Relaxed crystal structures

CdGa4Sb4Se (Imm2), relaxed in r2SCAN:
{"group": "Imm2", "cell": {"a": 4.335, "b": 21.615, "c": 6.153}, "sites": [["Cd", "2a", 0, 0, 0.015], ["Ga", "4d", 0, 0.2034, -0.0243], ["Ga", "4d", 0, 0.4002, 0.9933], ["Sb", "4d", 0, 0.1018, 0.7374], ["Sb", "4d", 0, 0.3034, 0.7248], ["Se", "2b", 0, 0.5, 0.7805]]}
